Relaxed structures: P63/mmc BN(0001) on P4/nmm TmOI(001)

17 cells of BN(0001) on 6 of TmOI(001), with [7-5-20] along [120]; the film is strained by +1.4% and −4.7% in the plane and −0.5% along its normal. The learned potential PET-MAD placed the film on the substrate, for up to three pairs of terminations. DFT then relaxed up to 6 Å on each side of the interface, with the rest of the substrate held and the rest of the film rigid, and the same atoms of each slab alone.

The interface (102 B, 24 I, 102 N, 24 O and 24 Tm atoms), relaxed in r2SCAN+rVV10:
276
Lattice="3.8527 7.7054 0 -7.7054 7.7054 0 0 0 50.4" pbc="T T F"
I -1.927 3.851 7.607
I 1.925 3.851 7.607
I -5.78 7.704 7.607
I -1.927 7.704 7.607
I 1.925 7.704 7.607
I -1.927 11.557 7.607
Tm 0.001 1.924 9.527
Tm -3.852 5.777 9.527
Tm 0.001 5.777 9.527
Tm -3.852 9.63 9.527
Tm 0.001 9.63 9.527
Tm -3.852 13.482 9.527
O -1.926 1.925 10.642
O -3.851 3.851 10.642
O 0.001 3.851 10.642
O -5.778 5.778 10.642
O -1.926 5.777 10.642
O 1.927 5.777 10.642
O -7.704 7.704 10.642
O -3.851 7.704 10.642
O 0.001 7.704 10.642
O -5.778 9.63 10.642
O -1.926 9.63 10.642
O -3.851 11.557 10.642
Tm -1.926 3.853 11.754
Tm 1.926 3.853 11.754
Tm -5.779 7.705 11.754
Tm -1.926 7.705 11.754
Tm 1.926 7.705 11.754
Tm -1.926 11.558 11.754
I 0 1.926 13.646
I -3.853 5.779 13.646
I 0 5.779 13.646
I -3.853 9.632 13.646
I 0 9.632 13.646
I -3.853 13.485 13.646
I -1.926 3.853 16.884
I 1.926 3.853 16.884
I -5.779 7.705 16.884
I -1.926 7.705 16.884
I 1.926 7.705 16.884
I -1.926 11.558 16.884
Tm 0.002 1.927 18.773
Tm -3.852 5.779 18.772
Tm 0.001 5.779 18.772
Tm -3.852 9.633 18.773
Tm 0.001 9.632 18.773
Tm -3.851 13.485 18.773
O 0.001 0.001 19.829
O -1.925 1.927 19.83
O -3.852 3.852 19.829
O 0.001 3.853 19.83
O -5.778 5.779 19.828
O -1.925 5.779 19.828
O 1.928 5.779 19.829
O -3.852 7.707 19.829
O 0.001 7.706 19.83
O -5.778 9.633 19.832
O -1.925 9.632 19.832
O -3.852 11.558 19.831
Tm -1.925 3.853 20.887
Tm 1.927 3.854 20.888
Tm -5.778 7.705 20.887
Tm -1.925 7.705 20.887
Tm 1.928 7.706 20.886
Tm -1.925 11.559 20.887
I -0.001 1.928 22.785
I -3.849 5.778 22.767
I 0.001 5.782 22.771
I -3.851 9.63 22.787
I 0.003 9.63 22.785
I -3.849 13.489 22.769
N -2.931 4.203 26.247
N -1.572 12.362 26.248
B -1.799 3.318 26.318
N -0.437 3.749 26.297
B 2.281 4.678 26.326
B -0.212 5.131 26.303
B -2.706 5.585 26.298
N 1.149 5.564 26.321
B -5.198 6.039 26.308
N -1.345 6.017 26.322
B -0.439 11.476 26.303
B -2.932 11.93 26.324
N -4.064 12.816 26.321
B -3.838 14.197 26.346
B -0.892 1.053 26.434
B 0.694 2.864 26.379
N -3.838 6.47 26.356
N -6.33 6.925 26.351
B 1.374 6.945 26.378
B -1.119 7.397 26.41
N 2.735 7.378 26.385
B -3.612 7.85 26.444
N 0.241 7.83 26.432
B -6.105 8.304 26.446
B 0.467 9.212 26.437
N 1.828 9.645 26.419
B -2.025 9.665 26.45
B -4.518 10.117 26.431
N -0.665 10.099 26.432
N -3.157 10.551 26.419
N -5.65 11.001 26.354
N 0.468 1.485 26.474
N -2.251 8.283 26.462
N -4.744 8.736 26.487
N -1.794 3.419 29.62
B -0.433 3.851 29.617
B -2.926 4.305 29.6
N 2.285 4.779 29.593
N -0.208 5.233 29.596
N -2.7 5.686 29.603
B 1.153 5.665 29.615
N -5.193 6.14 29.618
B -1.34 6.118 29.63
B -3.833 6.571 29.646
B -5.646 11.104 29.641
N -0.434 11.578 29.6
N -2.927 12.031 29.594
B -1.566 12.463 29.596
B -4.059 12.917 29.602
N -3.833 14.298 29.64
N -0.887 1.153 29.712
B 0.473 1.585 29.699
B -2.02 2.038 29.681
N 0.699 2.966 29.654
B -6.326 7.024 29.662
N 1.379 7.045 29.668
N -1.114 7.498 29.696
B 2.74 7.477 29.678
B 0.246 7.93 29.697
N -3.607 7.951 29.714
N -6.1 8.405 29.718
B -2.246 8.384 29.711
B -4.739 8.837 29.712
N 0.472 9.312 29.705
N -2.021 9.766 29.699
N -4.514 10.219 29.684
B -0.66 10.197 29.668
B -3.153 10.65 29.657
B -0.889 1.041 32.917
N 0.472 1.472 32.917
B 0.698 2.854 32.917
B -1.795 3.307 32.917
N -0.435 3.739 32.917
N -2.928 4.192 32.917
B 2.284 4.667 32.917
B -0.209 5.12 32.917
B -2.702 5.574 32.917
N 1.152 5.552 32.917
B -5.195 6.027 32.917
N -1.341 6.005 32.917
N -3.834 6.458 32.917
N -6.327 6.912 32.917
B 1.377 6.933 32.917
B -1.116 7.386 32.917
N 2.738 7.365 32.917
B -3.608 7.84 32.917
N 0.245 7.818 32.917
B -6.101 8.293 32.917
N -2.248 8.271 32.917
N -4.741 8.725 32.917
B 0.471 9.2 32.917
N 1.832 9.631 32.917
B -2.022 9.653 32.917
B -4.515 10.106 32.917
N -0.661 10.085 32.917
N -3.154 10.538 32.917
N -5.647 10.991 32.917
B -0.436 11.466 32.917
B -2.928 11.919 32.917
N -1.568 12.351 32.917
N -4.061 12.804 32.917
B -3.835 14.185 32.917
N -0.888 1.045 36.134
B 0.472 1.477 36.134
N 0.698 2.858 36.134
N -1.795 3.312 36.134
B -0.434 3.744 36.134
B -2.927 4.197 36.134
N 2.285 4.671 36.134
N -0.208 5.125 36.134
N -2.701 5.578 36.134
B 1.152 5.557 36.134
N -5.194 6.031 36.134
B -1.341 6.01 36.134
B -3.834 6.463 36.134
B -6.327 6.916 36.134
N 1.378 6.938 36.134
N -1.115 7.391 36.134
B 2.738 7.37 36.134
N -3.608 7.844 36.134
B 0.245 7.823 36.134
N -6.101 8.298 36.134
B -2.248 8.276 36.134
B -4.74 8.73 36.134
N 0.472 9.204 36.134
B 1.832 9.636 36.134
N -2.021 9.657 36.134
N -4.514 10.111 36.134
B -0.661 10.089 36.134
B -3.154 10.543 36.134
B -5.647 10.996 36.134
N -0.435 11.47 36.134
N -2.928 11.924 36.134
B -1.568 12.356 36.134
B -4.061 12.809 36.134
N -3.834 14.19 36.134
B -0.901 1.002 39.438
N 0.46 1.434 39.438
B 0.686 2.815 39.438
B -1.807 3.268 39.438
N -0.447 3.7 39.438
N -2.94 4.153 39.438
B 2.272 4.628 39.438
B -0.221 5.081 39.438
B -2.714 5.535 39.438
N 1.14 5.513 39.438
B -5.207 5.988 39.438
N -1.353 5.966 39.438
N -3.846 6.42 39.438
N -6.339 6.873 39.438
B 1.365 6.894 39.438
B -1.127 7.348 39.438
N 2.726 7.326 39.438
B -3.62 7.801 39.438
N 0.233 7.779 39.438
N -2.26 8.233 39.438
B -6.113 8.254 39.438
N -4.753 8.686 39.438
B 0.459 9.161 39.438
B -2.034 9.614 39.438
N 1.82 9.593 39.438
N -0.673 10.046 39.438
B -4.527 10.067 39.438
N -3.166 10.499 39.438
N -5.659 10.952 39.438
B -0.448 11.427 39.438
B -2.94 11.88 39.438
N -1.58 12.312 39.438
N -4.073 12.765 39.438
B -3.847 14.147 39.438
N -0.871 1.063 42.749
N 0.716 2.876 42.749
N -1.777 3.329 42.749
N 2.302 4.689 42.749
N -0.191 5.142 42.749
N -2.684 5.595 42.749
N -5.177 6.049 42.749
N 1.396 6.955 42.749
N -1.097 7.408 42.749
N -3.59 7.862 42.749
N -6.083 8.315 42.749
N 0.489 9.221 42.749
N -2.004 9.675 42.749
N -4.497 10.128 42.749
N -0.417 11.488 42.749
N -2.91 11.941 42.749
N -3.817 14.207 42.749
B 0.49 1.495 42.751
B -0.417 3.761 42.751
B -2.91 4.214 42.751
B 1.17 5.574 42.751
B -1.323 6.027 42.751
B -3.816 6.481 42.751
B -6.309 6.934 42.751
B 2.756 7.387 42.751
B 0.263 7.84 42.751
B -2.23 8.294 42.751
B -4.723 8.747 42.751
B 1.85 9.653 42.751
B -0.643 10.107 42.751
B -3.136 10.56 42.751
B -5.629 11.013 42.751
B -1.55 12.373 42.751
B -4.043 12.826 42.751

The strained slab of P63/mmc BN(0001) alone (102 B and 102 N atoms), relaxed in r2SCAN+rVV10:
204
Lattice="3.8527 7.7054 0 -7.7054 7.7054 0 0 0 30.24" pbc="T T F"
B 2.289 4.724 6.831
B -0.203 5.18 6.8
B -2.696 5.635 6.799
N 1.158 5.618 6.755
B -5.19 6.09 6.829
N -1.335 6.076 6.781
N -3.828 6.529 6.839
N -1.561 12.406 6.797
N -4.054 12.864 6.763
N -0.428 3.798 6.934
N -2.921 4.247 6.856
N -6.321 6.98 6.923
B 1.382 6.994 6.946
B -0.43 11.523 6.949
B -2.923 11.976 6.884
B -3.83 14.248 6.881
B -1.79 3.367 7.019
B -1.111 7.444 7.016
N 2.744 7.427 7.016
N -5.641 11.055 7.025
B 0.702 2.916 7.088
B -3.603 7.896 7.085
N 0.251 7.875 7.102
B -6.096 8.349 7.146
B -4.51 10.169 7.148
N -3.149 10.607 7.114
B -0.884 1.099 7.188
N 0.478 1.535 7.242
N -2.242 8.326 7.172
N -4.734 8.782 7.221
B 0.476 9.26 7.203
B -2.017 9.715 7.189
N 1.837 9.699 7.23
N -0.656 10.155 7.186
N 2.277 4.766 10.229
N -0.215 5.22 10.205
N -2.709 5.675 10.207
B 1.145 5.654 10.235
N -5.202 6.131 10.23
B -4.067 12.905 10.241
B -0.441 3.842 10.334
B -2.934 4.294 10.297
B -1.348 6.108 10.25
B -3.84 6.562 10.282
B -6.333 7.016 10.323
N 1.371 7.036 10.317
N -0.442 11.567 10.333
N -2.935 12.018 10.275
B -1.574 12.453 10.264
N -3.842 14.289 10.268
N 0.691 2.958 10.431
N -1.802 3.41 10.388
N -1.122 7.486 10.373
B 2.732 7.467 10.366
N -3.615 7.938 10.428
B 0.239 7.92 10.408
B -2.254 8.372 10.445
B -3.161 10.641 10.414
B -5.654 11.095 10.373
N -0.896 1.14 10.497
B 0.465 1.575 10.484
B -2.027 2.029 10.477
N -6.108 8.391 10.472
B -4.747 8.826 10.472
N 0.464 9.301 10.503
N -2.029 9.755 10.49
N -4.522 10.21 10.465
B -0.668 10.188 10.452
B -0.907 1.117 13.672
N 0.454 1.549 13.672
B 0.679 2.93 13.672
B -1.813 3.383 13.672
N -0.453 3.815 13.672
N -2.946 4.268 13.672
B 2.266 4.743 13.672
B -0.227 5.196 13.672
B -2.72 5.65 13.672
N 1.134 5.628 13.672
B -5.213 6.103 13.672
N -1.359 6.081 13.672
N -3.852 6.535 13.672
N -6.345 6.988 13.672
B 1.359 7.009 13.672
N 2.72 7.441 13.672
B -1.134 7.463 13.672
B -3.627 7.916 13.672
N 0.227 7.894 13.672
N -2.266 8.348 13.672
B -6.12 8.369 13.672
N -4.759 8.801 13.672
B 0.453 9.276 13.672
B -2.04 9.729 13.672
N 1.813 9.707 13.672
B -4.533 10.182 13.672
N -0.679 10.161 13.672
N -3.172 10.614 13.672
N -5.665 11.067 13.672
B -0.454 11.542 13.672
B -2.947 11.995 13.672
N -1.586 12.427 13.672
N -4.079 12.88 13.672
B -3.853 14.261 13.672
N -0.906 1.121 16.889
B 0.454 1.554 16.889
N 0.68 2.935 16.889
N -1.813 3.388 16.889
B -0.453 3.82 16.889
B -2.946 4.273 16.889
N 2.266 4.748 16.889
N -0.226 5.201 16.889
B 1.134 5.633 16.889
N -2.719 5.654 16.889
N -5.212 6.107 16.889
B -1.359 6.086 16.889
B -3.852 6.539 16.889
B -6.345 6.993 16.889
N 1.36 7.014 16.889
B 2.72 7.446 16.889
N -1.133 7.467 16.889
N -3.626 7.92 16.889
B 0.227 7.899 16.889
N -6.119 8.374 16.889
B -2.266 8.352 16.889
B -4.758 8.806 16.889
N 0.453 9.28 16.889
N -2.04 9.733 16.889
B 1.814 9.712 16.889
N -4.532 10.187 16.889
B -0.679 10.165 16.889
B -3.172 10.619 16.889
B -5.665 11.072 16.889
N -0.453 11.546 16.889
N -2.946 12 16.889
B -1.586 12.432 16.889
B -4.079 12.885 16.889
N -3.853 14.266 16.889
B -0.919 1.078 20.193
N 0.442 1.51 20.193
B 0.667 2.891 20.193
B -1.825 3.344 20.193
N -0.465 3.776 20.193
N -2.958 4.229 20.193
B 2.254 4.704 20.193
B -0.239 5.157 20.193
B -2.732 5.611 20.193
N 1.122 5.589 20.193
N -1.371 6.043 20.193
B -5.225 6.064 20.193
N -3.864 6.496 20.193
N -6.357 6.949 20.193
B 1.347 6.971 20.193
B -1.145 7.424 20.193
N 2.708 7.402 20.193
B -3.638 7.877 20.193
N 0.215 7.856 20.193
B -6.131 8.33 20.193
N -2.278 8.309 20.193
N -4.771 8.762 20.193
B 0.441 9.237 20.193
B -2.052 9.69 20.193
N 1.801 9.669 20.193
B -4.545 10.143 20.193
N -0.692 10.122 20.193
N -3.184 10.575 20.193
N -5.677 11.028 20.193
B -0.466 11.503 20.193
B -2.959 11.956 20.193
N -1.598 12.388 20.193
N -4.091 12.841 20.193
B -3.865 14.223 20.193
N -0.889 1.139 23.504
B 0.472 1.571 23.506
B -2.021 2.024 23.506
N 0.698 2.952 23.504
N -1.795 3.405 23.504
B -0.435 3.837 23.506
B -2.928 4.29 23.506
N 2.284 4.765 23.504
N -0.209 5.218 23.504
N -2.702 5.671 23.504
B 1.152 5.65 23.506
N -5.195 6.125 23.504
B -1.341 6.104 23.506
B -3.834 6.557 23.506
B -6.327 7.01 23.506
N 1.377 7.031 23.504
N -1.115 7.484 23.504
B 2.738 7.463 23.506
N -3.608 7.938 23.504
B 0.245 7.917 23.506
N -6.101 8.391 23.504
B -2.248 8.37 23.506
B -4.741 8.823 23.506
N 0.471 9.297 23.504
N -2.022 9.751 23.504
N -4.515 10.204 23.504
B -0.661 10.183 23.506
B -3.154 10.636 23.506
B -5.647 11.089 23.506
N -0.435 11.564 23.504
N -2.928 12.017 23.504
B -1.568 12.449 23.506
B -4.061 12.902 23.506
N -3.835 14.283 23.504
